Relaxed point defects in NaHf2AgAu2O6 (C2/m)

Each is one defect in a periodic cell, named by the atoms that it adds and removes. Nearby atoms may have rearranged, and its site needn't be the most stable one. Unless it was free, the lattice is the bulk crystal's, which may come from another functional.

Ag in place of one O atom (Ag6Au10Hf10Na5O29, charge -2, atomic moments summing to 0.7 μB), loosely relaxed in r2SCAN:
60
Lattice="0 -9.848 0 7.7116 0 -6.3494 6.5674 -4.924 6.1539" pbc="T T T"
Na 7.596 -9.804 -6.216
O 6.856 -4.916 -5.358
O 6.538 -7.933 -5.292
O 6.579 -1.767 -5.275
Au 6.591 -7.987 -3.286
Au 9.396 -6.737 -3.337
Ag 6.753 -4.832 -3.303
Au 9.428 -3.088 -3.3
Au 6.612 -1.696 -3.263
Ag 3.91 -9.78 -3.213
Ag 10.625 -9.474 -3.185
Au 3.906 -6.824 -2.605
O 12.399 -11.721 -1.3
O 9.315 -9.782 -1.314
O 6.772 -7.996 -1.281
O 9.542 -6.675 -1.3
O 6.506 -4.782 -1.262
O 9.533 -3.106 -1.293
O 6.68 -11.576 -1.243
O 3.512 -9.929 -1.174
O 12.106 -4.866 -1.21
O 3.838 -3.013 -1.233
O 12.331 -8.01 -1.116
Hf 14.171 -11.417 -0.281
Hf 2.667 -8.315 -0.259
Hf 14.127 -8.213 -0.289
Hf 11.368 -6.48 -0.262
Hf 5.749 -6.44 -0.31
Hf 11.295 -13.101 -0.164
Hf 8.562 -11.374 -0.247
Hf 8.537 -8.231 -0.24
Hf 5.646 -3.231 -0.21
Na 5.623 -9.761 -0.092
Na 8.514 -4.86 -0.078
Hf 2.721 -1.635 -0.092
Na 11.321 -9.809 -0.035
Na 2.745 -4.918 0.337
O 4.398 -7.692 0.406
O 10.248 -11.668 0.815
O 7.844 -9.794 0.796
O 7.399 -6.733 0.836
O 4.958 -4.889 0.751
O 7.428 -12.81 0.865
O 2.053 -9.816 0.897
O 10.238 -7.877 0.884
O 10.605 -4.876 0.864
O 4.482 -11.807 0.952
O 1.639 -6.897 0.969
O 1.637 -3.002 1.038
Au 5.776 -9.33 2.818
Ag 4.381 -7.106 2.8
Au 7.518 -12.828 2.886
Au 10.321 -7.919 2.902
Au 7.353 -6.78 2.921
Au 4.567 -11.78 3.004
Ag 8.418 -9.992 3.127
Ag 5.249 -4.638 3.069
O 7.453 -12.886 4.922
O 7.518 -6.786 4.99
O 7.341 -9.826 5.212

Ag in place of one Hf atom (Ag6Au10Hf9Na5O30, charge -3), relaxed in r2SCAN:
60
Lattice="0 -9.848 0 7.7116 0 -6.3494 6.5674 -4.924 6.1539" pbc="T T T"
Hf 7.713 -3.328 -6.343
O 6.634 -1.715 -5.271
O 6.845 -4.639 -5.204
O 6.443 -8.272 -5.107
Ag 3.86 -9.843 -3.173
Ag 9.617 -9.838 -3.244
Au 9.685 -6.756 -3.215
Au 3.867 -6.719 -3.176
Ag 6.643 -4.869 -3.198
Au 3.859 -3.155 -3.175
Au 9.511 -3.125 -3.239
Au 6.693 -1.723 -3.239
Au 6.653 -8.172 -3.141
O 12.139 -11.734 -1.35
O 12.482 -7.941 -1.269
O 6.743 -11.688 -1.195
O 9.294 -9.848 -1.16
O 9.609 -6.806 -1.178
O 12.11 -4.926 -1.216
O 9.522 -3.137 -1.197
O 3.706 -9.88 -1.059
O 6.814 -7.998 -1.117
O 3.985 -6.773 -1.141
O 6.442 -4.951 -1.121
O 3.911 -3.092 -1.144
Hf 8.56 -11.489 -0.168
Na 11.485 -9.875 -0.191
Na 8.547 -4.944 -0.157
Hf 11.437 -13.14 -0.137
Hf 8.587 -8.246 -0.075
Hf 11.428 -6.508 -0.132
Hf 5.693 -3.322 -0.105
Hf 2.851 -1.583 -0.07
Na 5.733 -9.869 -0.035
Na 0.002 -9.75 0
Hf 2.846 -8.21 -0.047
Ag 0.002 -6.569 0.001
Hf 5.722 -6.564 -0.038
Na 2.797 -4.948 -0.003
O 10.293 -11.702 0.945
O 7.839 -9.88 0.927
O 10.377 -8.024 0.948
O 10.57 -4.962 0.865
O 7.471 -3.072 0.924
O 4.666 -11.728 0.986
O 2.174 -9.847 1.023
O 4.762 -8.057 1.005
O 7.534 -6.764 1.003
O 4.987 -4.925 0.966
O 1.806 -3.015 1.076
O 2.147 -6.799 1.16
Au 7.628 -13.081 2.949
Au 4.601 -11.682 3.023
Ag 7.643 -9.79 3.002
Au 4.773 -8.053 3.046
Au 7.595 -6.642 3.049
Ag 4.676 -4.923 3.052
O 7.841 -13.171 4.918
O 7.448 -9.542 5.005
O 7.637 -6.629 5.081

Ag in place of one Hf atom (Ag6Au10Hf9Na5O30, charge -2, atomic moments summing to 0.9 μB), relaxed in r2SCAN:
60
Lattice="0 -9.848 0 7.7116 0 -6.3494 6.5674 -4.924 6.1539" pbc="T T T"
Na 7.711 -9.768 -6.338
O 6.902 -4.795 -5.277
O 6.632 -1.799 -5.254
O 6.55 -8.105 -5.205
Ag 3.864 -9.843 -3.175
Ag 9.605 -9.847 -3.247
Au 6.704 -8.075 -3.209
Au 3.861 -6.729 -3.176
Au 9.699 -6.74 -3.186
Ag 6.711 -4.94 -3.222
Au 3.856 -3.163 -3.175
Au 9.502 -3.141 -3.231
Au 6.697 -1.784 -3.224
O 12.121 -11.734 -1.381
O 12.498 -7.958 -1.27
O 6.755 -11.707 -1.187
O 9.28 -9.858 -1.16
O 6.826 -7.982 -1.17
O 9.611 -6.784 -1.154
O 12.137 -4.931 -1.203
O 9.524 -3.143 -1.185
O 3.635 -9.858 -1.086
O 3.969 -6.775 -1.143
O 6.454 -4.937 -1.132
O 3.909 -3.096 -1.142
Hf 11.434 -13.13 -0.164
Na 11.462 -9.878 -0.225
Hf 8.556 -11.489 -0.14
Na 5.725 -9.859 -0.094
Hf 8.581 -8.252 -0.081
Hf 5.727 -6.56 -0.072
Hf 11.426 -6.518 -0.142
Na 8.554 -4.936 -0.096
Hf 5.698 -3.324 -0.096
Hf 2.851 -1.586 -0.067
Hf 2.851 -8.193 -0.016
Na 2.829 -4.94 0.036
Hf 0.004 -3.322 0.003
O 10.304 -11.71 0.947
O 7.824 -9.87 0.933
O 10.379 -8.033 0.946
O 10.637 -4.949 0.886
O 4.657 -11.703 0.962
O 2.153 -9.846 1.011
O 4.755 -8.057 0.989
O 7.518 -6.782 0.998
O 5.007 -4.934 0.968
O 7.457 -3.053 0.984
O 1.788 -3.022 1.076
O 2.164 -6.791 1.191
Au 7.557 -12.964 3.027
Au 4.58 -11.667 2.996
Ag 7.611 -9.836 3.02
Au 4.774 -8.064 3.035
Au 7.577 -6.684 3.036
Ag 4.706 -4.93 3.059
O 7.719 -12.992 5.027
O 7.418 -9.672 5.063
O 7.628 -6.697 5.068
Ag 6.579 -11.423 6.143

Hf in place of one O atom (Ag5Au10Hf11Na5O29, charge +2), loosely relaxed in r2SCAN:
60
Lattice="0 -9.848 0 7.7116 0 -6.3494 6.5674 -4.924 6.1539" pbc="T T T"
Hf 7.631 -6.457 -6.234
Hf 7.696 -3.271 -6.185
O 6.711 -8.078 -5.208
O 6.635 -1.786 -5.172
O 6.997 -4.854 -5.14
Ag 9.405 -9.721 -3.625
Au 9.796 -2.855 -3.352
Au 6.788 -8.016 -3.214
Au 9.608 -6.755 -3.207
Au 3.88 -3.237 -3.172
Au 6.766 -1.898 -3.156
Au 3.872 -6.727 -3.13
Ag 6.524 -4.905 -3.093
O 9.219 -9.822 -1.252
O 9.753 -2.938 -1.297
O 6.805 -7.907 -1.195
O 9.666 -6.799 -1.183
O 3.196 -9.782 -1.097
O 12.522 -7.916 -1.139
O 3.954 -6.79 -1.057
O 12.084 -4.891 -1.146
O 4.001 -3.355 -1.148
O 6.797 -2.025 -1.134
O 12.446 -11.58 -0.979
Na 5.694 -9.868 -1.015
O 6.439 -4.867 -0.974
Hf 2.805 -1.86 -0.618
Na 8.628 -4.862 -0.352
Hf 8.582 -11.438 -0.176
Na 11.377 -9.789 -0.155
Hf 11.427 -13.087 -0.078
Hf 8.564 -8.278 -0.113
Hf 2.762 -8.068 -0.116
Hf 5.787 -6.483 -0.069
Hf 11.384 -6.476 -0.043
Na 2.837 -4.941 0.044
Hf 5.749 -3.289 0.23
O 4.59 -11.307 0.43
O 7.787 -9.87 0.907
O 10.623 -4.881 0.938
O 1.935 -2.913 0.918
O 10.297 -11.681 1.004
O 10.323 -7.995 0.978
O 7.492 -6.797 0.992
O 7.64 -3.134 0.993
O 4.636 -8.332 1.107
O 1.816 -6.742 1.109
O 4.935 -5.011 1.053
Hf 4.297 -10.183 1.942
Ag 10.009 -4.891 2.922
Au 7.746 -12.969 3.044
Ag 7.318 -9.937 3.019
Au 7.516 -6.731 2.991
Au 5.138 -12.27 3.143
Ag 4.362 -5.044 3.092
Au 4.812 -7.882 3.208
O 7.436 -6.746 5.008
O 7.57 -12.854 5.112
O 7.246 -9.785 5.195
Na 6.499 -4.902 6.05

Hf in place of one O atom (Ag5Au10Hf11Na5O29, charge +4), loosely relaxed in r2SCAN:
60
Lattice="0 -9.848 0 7.7116 0 -6.3494 6.5674 -4.924 6.1539" pbc="T T T"
Na 7.71 -9.889 -6.104
O 7.017 -4.941 -5.3
O 6.689 -1.912 -5.253
O 6.684 -7.996 -5.212
Ag 9.528 -9.913 -3.157
Au 6.744 -8.04 -3.183
Ag 6.752 -4.931 -3.187
Au 3.972 -2.975 -3.233
Au 6.818 -1.864 -3.238
Au 3.969 -6.972 -3.094
Au 9.407 -6.877 -3.136
Au 9.521 -3.11 -3.124
Ag 3.807 -0.051 -3.13
Na 2.883 -4.919 -1.449
O 12.502 -7.983 -1.307
O 12.46 -11.769 -1.235
O 9.59 -6.833 -1.156
O 12.118 -4.941 -1.233
O 4.028 -2.891 -1.213
O 6.892 -1.914 -1.202
O 9.284 -9.883 -1.077
O 6.817 -7.957 -1.142
O 9.637 -3.073 -1.126
O 3.598 -9.843 -0.976
O 4.038 -7.005 -1.018
O 6.503 -4.94 -1.037
Na 5.803 -9.894 -0.489
Hf 14.19 -11.451 -0.241
Na 11.414 -9.873 -0.168
Hf 11.464 -6.6 -0.209
Hf 11.433 -13.232 -0.068
Hf 5.819 -6.53 -0.087
Hf 5.775 -3.238 -0.148
Hf 8.601 -11.48 0.015
Hf 2.817 -8.299 0.036
Hf 8.585 -8.285 0
Na 8.618 -4.946 0.004
Hf 2.918 -1.63 0.03
O 4.662 -4.865 0.775
O 7.712 -9.877 0.93
O 10.398 -8.032 0.93
O 10.757 -5 0.939
O 10.368 -11.775 1.044
O 4.667 -11.813 1.072
O 2.149 -9.898 1.116
O 7.495 -6.797 1.072
O 1.857 -6.509 1.089
O 2.009 -3.421 1.132
O 7.456 -3.082 1.065
Hf 3.039 -5.038 1.809
Au 4.595 -7.671 2.324
Ag 7.063 -9.88 2.898
Au 7.641 -12.935 3.093
Au 4.707 -11.798 3.089
Au 7.654 -6.844 3.099
Ag 5.608 -4.987 3.33
O 7.189 -9.9 4.992
O 7.737 -6.884 5.15
O 7.694 -12.924 5.168
Hf 6.454 -8.275 6.031

Hf in place of one O atom (Ag5Au10Hf11Na5O29, charge -2), loosely relaxed in r2SCAN:
60
Lattice="0 -9.848 0 7.7116 0 -6.3494 6.5674 -4.924 6.1539" pbc="T T T"
Hf 7.813 -6.444 -6.084
O 6.723 -8.05 -5.187
O 6.9 -4.862 -5.248
O 6.774 -1.807 -5.114
Ag 9.609 -9.83 -3.326
Au 4.042 -6.937 -3.177
Au 8.823 -6.383 -3.17
Au 9.72 -3.265 -3.219
Au 6.751 -8.236 -3.145
Ag 6.517 -4.784 -3.12
Au 4.021 -3.144 -3.118
Au 6.832 -1.824 -3.101
Ag 4.04 -0.097 -3.137
O 9.337 -9.918 -1.212
O 4.263 -7.14 -1.168
O 9.729 -3.1 -1.165
O 12.607 -11.659 -1.146
O 3.672 -9.982 -1.111
O 6.851 -8.149 -1.097
O 12.525 -7.936 -1.105
Na 2.917 -5.037 -1.082
O 12.184 -4.946 -1.077
O 4.054 -3.016 -1.109
O 6.803 -1.996 -1.062
O 9.78 -6.855 -1.016
O 6.523 -4.957 -0.914
Na 11.495 -9.834 -0.286
Hf 2.812 -8.341 -0.311
Na 5.797 -9.985 -0.241
Hf 11.516 -13.17 -0.12
Hf 8.639 -11.478 -0.088
Hf 11.506 -6.581 -0.061
Na 8.698 -4.959 -0.056
Hf 8.721 -8.27 -0.028
Hf 5.961 -6.622 0.001
Hf 2.793 -1.705 -0.038
Hf 5.7 -3.338 0.146
O 2.192 -6.517 0.537
O 4.527 -5.063 0.64
O 2.051 -9.858 0.874
O 7.723 -6.819 0.893
O 10.412 -11.702 0.971
O 7.973 -9.918 0.988
O 10.759 -4.883 0.986
O 7.58 -12.938 1.054
O 4.641 -11.68 1.066
O 10.505 -8.144 1.051
O 1.855 -3.143 1.101
Au 4.455 -8.545 1.994
Hf 3.471 -6.01 1.992
Ag 6.863 -9.451 2.932
Au 6.071 -6.542 2.986
Au 7.667 -12.917 3.082
Au 4.719 -11.321 3.127
Ag 5.122 -4.098 3.262
O 7.516 -12.958 5.109
O 7.238 -9.867 5.147
O 7.687 -6.878 5.067
Hf 6.566 -8.218 6.135
Na 6.559 -4.974 6.145

Hf in place of one O atom (Ag5Au10Hf11Na5O29, charge -4), loosely relaxed in r2SCAN:
60
Lattice="0 -9.848 0 7.7116 0 -6.3494 6.5674 -4.924 6.1539" pbc="T T T"
O 6.742 -8.061 -5.323
O 6.947 -4.934 -5.297
O 6.772 -1.817 -5.12
Ag 9.252 -9.469 -3.308
Au 6.77 -8.241 -3.305
Au 9.029 -6.46 -3.331
Au 9.661 -3.358 -3.253
Ag 6.768 -4.709 -3.194
Ag 4.008 -9.644 -3.06
Au 4.053 -3.09 -3.131
Au 6.831 -1.736 -3.089
Au 4.437 -6.583 -2.966
O 6.913 -8.261 -1.291
O 12.623 -11.669 -1.197
Na 2.844 -4.941 -1.216
O 9.68 -3.107 -1.22
O 9.339 -9.862 -1.129
O 12.103 -4.947 -1.097
O 6.736 -4.669 -1.059
O 4.104 -2.968 -1.134
O 6.777 -11.691 -1.034
O 3.63 -9.955 -1.033
O 12.441 -7.988 -1.001
O 9.723 -6.778 -0.987
Hf 5.979 -6.512 -0.629
Na 11.463 -9.862 -0.194
Hf 11.462 -13.126 -0.139
Hf 8.657 -11.426 -0.075
Hf 2.787 -1.797 -0.05
Na 5.726 -9.818 -0.033
Hf 2.745 -8.517 0.023
Hf 8.654 -8.226 -0.036
Hf 11.456 -6.541 -0.045
Na 8.691 -4.909 0.03
Hf 5.76 -3.309 0.134
Hf 0.161 -6.483 0.151
O 4.577 -7.634 0.252
O 2.265 -6.493 0.318
O 4.68 -5.096 0.297
O 7.489 -6.745 0.651
O 10.412 -11.696 0.873
O 1.895 -10.095 0.874
O 7.936 -9.863 1.023
O 10.765 -4.833 1.035
O 7.611 -12.879 1.087
O 4.624 -11.65 1.056
O 10.428 -8.083 1.054
O 1.864 -3.271 1.054
Hf 3.728 -6.202 1.704
Ag 6.737 -9.394 2.842
Au 4.076 -8.713 2.803
Au 6.068 -6.701 3.016
Au 7.692 -12.998 3.113
Au 4.736 -11.462 3.109
Ag 5.096 -4.229 3.151
O 7.699 -6.992 5.022
O 7.57 -13.096 5.139
O 7.176 -9.881 5.061
Na 6.503 -5.055 5.978
Hf 6.537 -8.256 6.123

Hf in place of one O atom (Ag5Au10Hf11Na5O29, charge +3, atomic moments summing to 0.7 μB), loosely relaxed in r2SCAN:
60
Lattice="0 -9.848 0 7.7116 0 -6.3494 6.5674 -4.924 6.1539" pbc="T T T"
Na 7.717 -9.883 -6.148
O 7.052 -4.953 -5.294
O 6.704 -7.964 -5.193
O 6.709 -1.926 -5.216
Ag 9.566 -9.917 -3.163
Au 6.791 -8.047 -3.16
Ag 6.744 -4.942 -3.195
Au 4.027 -2.983 -3.214
Au 6.834 -1.848 -3.196
Au 4.022 -6.984 -3.071
Au 9.518 -6.844 -3.139
Au 9.562 -3.129 -3.11
Ag 3.919 -0.06 -3.118
Na 2.719 -4.937 -1.82
O 12.514 -7.994 -1.279
O 12.442 -11.751 -1.231
O 4.003 -2.996 -1.18
O 6.886 -11.727 -1.148
O 9.318 -9.891 -1.064
O 6.83 -8.007 -1.106
O 9.631 -6.829 -1.13
O 6.486 -4.943 -1.056
O 12.237 -4.937 -1.133
O 9.666 -3.081 -1.081
O 3.644 -9.852 -0.999
O 4.02 -6.942 -0.987
Na 5.803 -9.903 -0.226
Hf 11.494 -6.593 -0.2
Na 11.437 -9.884 -0.104
Hf 5.844 -6.542 -0.093
Hf 5.788 -3.253 -0.132
Hf 11.455 -13.241 -0.049
Hf 8.629 -11.474 0.048
Hf 2.806 -8.319 0.001
Hf 8.627 -8.295 0.017
Na 8.632 -4.949 -0.009
Hf 2.909 -1.631 -0.018
O 7.845 -9.872 1.036
O 10.439 -8.031 0.954
O 10.757 -5.004 0.956
O 4.852 -4.886 0.97
O 4.652 -11.802 1.059
O 10.402 -11.776 1.077
O 2.149 -9.913 1.08
O 7.519 -6.783 1.063
O 1.823 -6.625 1.074
O 1.929 -3.296 1.103
O 7.466 -3.091 1.068
Hf 2.937 -4.988 1.454
Au 4.548 -7.805 2.243
Ag 6.545 -9.659 2.834
Au 7.594 -12.997 3.091
Au 4.668 -11.759 3.089
Au 7.612 -6.791 3.089
Ag 5.334 -4.995 3.221
O 7.201 -9.889 4.995
O 7.669 -12.959 5.142
O 7.706 -6.834 5.126
Hf 6.48 -8.271 6.049
Hf 6.489 -11.454 6.073

Hf in place of one O atom (Ag5Au10Hf11Na5O29, charge +1, atomic moments summing to 0.7 μB), relaxed in r2SCAN:
60
Lattice="0 -9.848 0 7.7116 0 -6.3494 6.5674 -4.924 6.1539" pbc="T T T"
Hf 7.614 -3.297 -6.244
O 6.735 -8.136 -5.266
O 6.955 -4.906 -5.18
O 6.729 -1.667 -5.189
Ag 10.2 -10.104 -3.829
Au 6.876 -7.931 -3.297
Au 9.598 -3.054 -3.184
Au 6.841 -1.891 -3.21
Au 3.773 -6.682 -3.08
Au 9.604 -6.715 -3.133
Ag 6.744 -4.873 -3.129
Au 3.783 -3.148 -3.012
Na 5.467 -9.781 -1.65
O 6.974 -7.777 -1.307
O 6.914 -2.081 -1.219
O 9.659 -6.744 -1.083
O 12.028 -4.928 -1.119
O 6.433 -4.83 -1.073
O 9.663 -3.054 -1.148
O 12.406 -11.653 -1.03
O 2.837 -9.809 -0.998
O 9.242 -9.821 -1.014
O 3.766 -6.576 -1.033
O 3.815 -3.306 -0.967
O 12.389 -7.952 -0.94
Hf 5.723 -6.501 -0.207
Na 8.571 -4.885 -0.17
Hf 8.578 -11.482 -0.148
Hf 14.171 -11.421 -0.144
Na 11.363 -9.826 -0.053
Hf 8.576 -8.184 -0.104
Hf 2.821 -1.759 -0.118
Hf 11.436 -13.132 -0.029
Hf 2.831 -8.067 -0.008
O 4.88 -11.129 0.102
Hf 11.414 -6.477 0.089
Hf 5.702 -3.291 0.084
O 4.899 -8.414 0.262
Na 2.774 -4.915 0.296
O 7.487 -12.868 1.049
O 7.499 -9.845 0.994
O 7.335 -6.873 1.029
O 5.032 -5.036 1.03
O 10.284 -11.701 1.054
O 10.249 -7.935 1.122
O 10.629 -4.861 1.088
O 1.746 -2.992 1.131
O 1.753 -6.806 1.18
Hf 5.533 -9.868 1.447
Au 4.668 -12.109 2.841
Ag 9.565 -4.914 2.943
Au 7.366 -6.864 3.05
Au 7.468 -12.824 3.083
Ag 4.608 -5.151 3.12
Ag 8.012 -9.827 3.225
Au 4.34 -8.279 3.224
O 7.618 -12.759 5.109
O 7.569 -6.886 5.068
O 7.269 -9.809 5.226
Na 6.557 -4.898 5.827

Hf in place of one O atom (Ag5Au10Hf11Na5O29, charge -1, atomic moments summing to 0.7 μB), loosely relaxed in r2SCAN:
60
Lattice="0 -9.848 0 7.7116 0 -6.3494 6.5674 -4.924 6.1539" pbc="T T T"
Hf 7.811 -6.447 -6.086
O 6.898 -4.864 -5.278
O 6.748 -8.051 -5.202
O 6.771 -1.817 -5.149
Ag 9.586 -9.855 -3.314
Au 6.778 -8.193 -3.155
Ag 6.444 -4.778 -3.154
Au 9.711 -3.279 -3.227
Au 4.04 -6.938 -3.144
Au 8.807 -6.274 -3.146
Au 4.001 -3.138 -3.138
Au 6.837 -1.821 -3.139
Ag 4.045 -0.104 -3.123
O 9.336 -9.913 -1.201
O 12.522 -7.937 -1.15
O 9.742 -3.082 -1.169
O 12.598 -11.666 -1.142
O 3.677 -9.989 -1.094
O 6.853 -8.105 -1.111
O 4.255 -7.133 -1.12
O 12.145 -4.933 -1.095
O 4.04 -3.005 -1.13
O 6.809 -1.974 -1.102
O 9.763 -6.843 -1.022
Na 2.921 -5.036 -1.044
O 6.511 -4.946 -0.926
Na 5.801 -9.955 -0.261
Na 11.491 -9.834 -0.288
Hf 2.812 -8.367 -0.283
Hf 11.504 -13.171 -0.085
Hf 8.641 -11.478 -0.097
Hf 11.501 -6.585 -0.083
Hf 8.715 -8.255 -0.042
Hf 5.965 -6.591 0.005
Na 8.696 -4.95 -0.037
Hf 2.785 -1.719 -0.03
Hf 5.706 -3.303 0.071
O 2.208 -6.559 0.6
O 4.526 -5.005 0.703
O 2.049 -9.87 0.891
O 7.712 -6.822 0.914
O 7.559 -12.926 1.034
O 10.391 -11.71 1
O 7.912 -9.91 0.959
O 10.499 -8.144 1.033
O 10.771 -4.898 0.998
O 4.637 -11.719 1.092
O 1.849 -3.175 1.087
Hf 3.464 -5.983 2.032
Au 4.465 -8.574 2.097
Ag 7.026 -9.664 2.932
Au 6.097 -6.532 2.953
Au 7.698 -12.892 3.057
Au 4.687 -11.364 3.145
Ag 5.204 -4.109 3.32
O 7.56 -12.942 5.088
O 7.224 -9.884 5.113
O 7.688 -6.881 5.056
Hf 6.556 -8.217 6.113
Na 6.558 -4.977 6.121

Hf in place of one O atom (Ag5Au10Hf11Na5O29, charge -3, atomic moments summing to 0.7 μB), loosely relaxed in r2SCAN:
60
Lattice="0 -9.848 0 7.7116 0 -6.3494 6.5674 -4.924 6.1539" pbc="T T T"
O 6.74 -8.005 -5.297
O 7.1 -4.915 -5.21
O 6.775 -1.724 -5.104
Ag 9.303 -9.858 -3.374
Au 6.814 -8.215 -3.298
Au 9.237 -6.745 -3.298
Ag 4.156 -9.932 -3.18
Au 9.677 -3.112 -3.214
Ag 7.125 -4.762 -3.149
Au 3.992 -3.06 -3.102
Au 6.823 -1.725 -3.082
Au 4.065 -6.998 -2.859
O 6.928 -8.289 -1.293
O 3.79 -10.058 -1.195
Na 2.819 -4.911 -1.242
O 9.676 -3.05 -1.19
O 12.594 -11.6 -1.14
O 9.338 -9.846 -1.071
O 12.14 -4.911 -1.089
O 6.649 -4.749 -1.136
O 4.032 -2.984 -1.107
O 6.779 -11.717 -1.04
O 12.458 -8.017 -0.872
O 9.684 -6.756 -0.936
Hf 2.819 -8.372 -0.69
Hf 5.957 -6.585 -0.659
Hf 11.469 -13.088 -0.146
Hf 11.458 -6.504 -0.055
Hf 8.645 -11.412 -0.026
Na 5.735 -9.845 -0.003
Na 11.491 -9.847 0.027
Hf 8.65 -8.232 0.007
Na 8.649 -4.911 0.002
Hf 0.021 -3.27 0.021
Hf 2.827 -1.644 -0.025
Hf 0.168 -6.479 0.124
Hf 5.709 -3.32 0.08
O 2.276 -6.571 0.219
O 4.547 -7.776 0.319
O 4.69 -5.16 0.329
O 2.128 -9.714 0.655
O 7.393 -6.772 0.662
O 10.399 -11.702 0.947
O 4.647 -11.658 1.048
O 10.728 -4.813 0.968
O 7.575 -3.104 0.999
O 7.891 -9.859 1.07
O 10.416 -8.043 1.087
O 1.855 -3.073 1.124
Hf 3.754 -6.391 1.603
Ag 6.681 -9.349 2.868
Au 7.559 -12.989 2.999
Au 4.662 -11.402 3.136
Au 6.046 -6.66 3.095
Ag 4.944 -4.248 3.123
Au 4 -8.605 3.179
O 7.416 -13.016 4.994
O 7.168 -9.816 5.071
O 7.704 -6.884 5.084
Na 6.551 -4.956 6.087

Hf in place of one O atom (Ag5Au10Hf11Na5O29, charge -5, atomic moments summing to 0.8 μB), loosely relaxed in r2SCAN:
60
Lattice="0 -9.848 0 7.7116 0 -6.3494 6.5674 -4.924 6.1539" pbc="T T T"
Hf 7.828 -6.489 -6.138
O 6.906 -4.906 -5.292
O 6.78 -8.147 -5.245
O 6.771 -1.818 -5.125
Ag 9.36 -9.16 -3.35
Au 8.974 -6.343 -3.295
Au 9.738 -3.401 -3.261
Au 6.758 -8.307 -3.246
Ag 6.675 -4.687 -3.201
Au 3.995 -3.167 -3.197
Ag 3.978 -9.626 -3.059
Au 6.821 -1.759 -3.1
Au 4.423 -6.624 -2.942
O 9.316 -9.891 -1.188
O 6.87 -8.305 -1.236
Na 2.831 -5 -1.188
O 9.702 -3.132 -1.188
O 4.062 -3.049 -1.217
O 6.792 -11.705 -1.055
O 12.104 -4.951 -1.087
O 6.728 -4.707 -1.071
O 12.64 -11.734 -1.036
O 3.624 -9.939 -1.045
O 12.464 -7.968 -1.019
O 9.723 -6.775 -0.989
Hf 5.974 -6.531 -0.59
Na 11.472 -9.879 -0.299
Hf 11.477 -13.14 -0.098
Hf 8.669 -11.444 -0.092
Hf 8.663 -8.257 -0.074
Hf 11.463 -6.551 -0.051
Hf 2.802 -1.814 -0.104
Na 5.721 -9.85 0.031
Hf 2.723 -8.533 0.048
Na 8.691 -4.917 0.028
Hf 5.742 -3.306 0.105
O 4.551 -7.633 0.287
O 4.679 -5.102 0.313
O 2.243 -6.519 0.376
O 7.512 -6.77 0.651
O 4.61 -11.695 0.887
O 10.406 -11.699 0.896
O 1.905 -10.135 0.863
O 7.984 -9.875 1.016
O 10.448 -8.146 0.987
O 1.865 -3.256 1.017
O 7.595 -12.891 1.072
O 10.763 -4.876 1.058
Hf 3.703 -6.162 1.725
Au 4.195 -8.628 2.814
Ag 6.829 -9.345 2.861
Au 6.097 -6.596 3.021
Au 7.662 -12.952 3.111
Au 4.781 -11.275 3.116
Ag 5.015 -4.123 3.138
O 7.679 -6.993 4.974
O 7.572 -13.08 5.147
O 7.186 -9.903 5.108
Na 6.507 -5.059 5.963
Hf 6.555 -8.255 6.116

Hf in place of one Na atom (Ag5Au10Hf11Na4O30, charge +3), loosely relaxed in r2SCAN:
60
Lattice="0 -9.848 0 7.7116 0 -6.3494 6.5674 -4.924 6.1539" pbc="T T T"
Hf 7.712 -3.358 -6.335
O 6.8 -8.227 -5.317
O 6.967 -4.931 -5.307
O 6.798 -1.612 -5.313
Ag 9.474 -9.839 -3.251
Au 9.569 -6.736 -3.289
Au 9.57 -3.102 -3.287
Au 6.773 -8.136 -3.23
Au 3.86 -6.763 -3.172
Ag 6.698 -4.928 -3.21
Au 6.773 -1.709 -3.223
O 6.793 -11.721 -1.192
O 12.508 -11.723 -1.212
O 6.803 -7.968 -1.198
O 12.52 -7.969 -1.209
O 9.66 -6.768 -1.246
O 9.672 -3.069 -1.244
O 9.309 -9.843 -1.145
O 3.893 -6.8 -1.136
O 6.432 -4.92 -1.13
O 12.421 -4.92 -1.136
O 3.905 -3.042 -1.147
O 3.575 -9.841 -1.029
Hf 11.363 -13.124 -0.155
Na 11.409 -9.847 -0.18
Hf 11.359 -6.565 -0.175
Hf 8.558 -11.45 -0.126
Na 5.731 -9.846 -0.079
Hf 8.557 -8.241 -0.113
Hf 5.727 -6.526 -0.091
Na 8.556 -4.922 -0.133
Hf 5.726 -3.318 -0.074
Hf 0.004 -9.845 -0.002
Hf 2.925 -8.201 -0.02
Na 2.876 -4.919 -0.013
Hf 2.921 -1.644 -0.047
O 10.707 -4.924 0.831
O 10.379 -11.726 0.947
O 1.864 -9.846 0.938
O 7.85 -9.847 0.927
O 10.389 -7.968 0.937
O 4.977 -4.925 0.946
O 4.613 -11.697 1.042
O 4.627 -8.001 1.045
O 1.764 -6.797 1.009
O 7.482 -6.798 0.994
O 1.775 -3.043 1.012
O 7.492 -3.049 0.99
Au 7.515 -13.064 3.022
Ag 7.589 -9.84 3.007
Au 10.425 -8.005 2.972
Au 7.51 -6.633 3.027
Ag 10.422 -4.922 2.978
Au 4.716 -11.667 3.086
Au 4.716 -8.034 3.089
Ag 4.813 -4.931 3.053
O 7.486 -13.155 5.112
O 7.32 -9.835 5.104
O 7.484 -6.539 5.115
Hf 6.574 -11.409 6.131
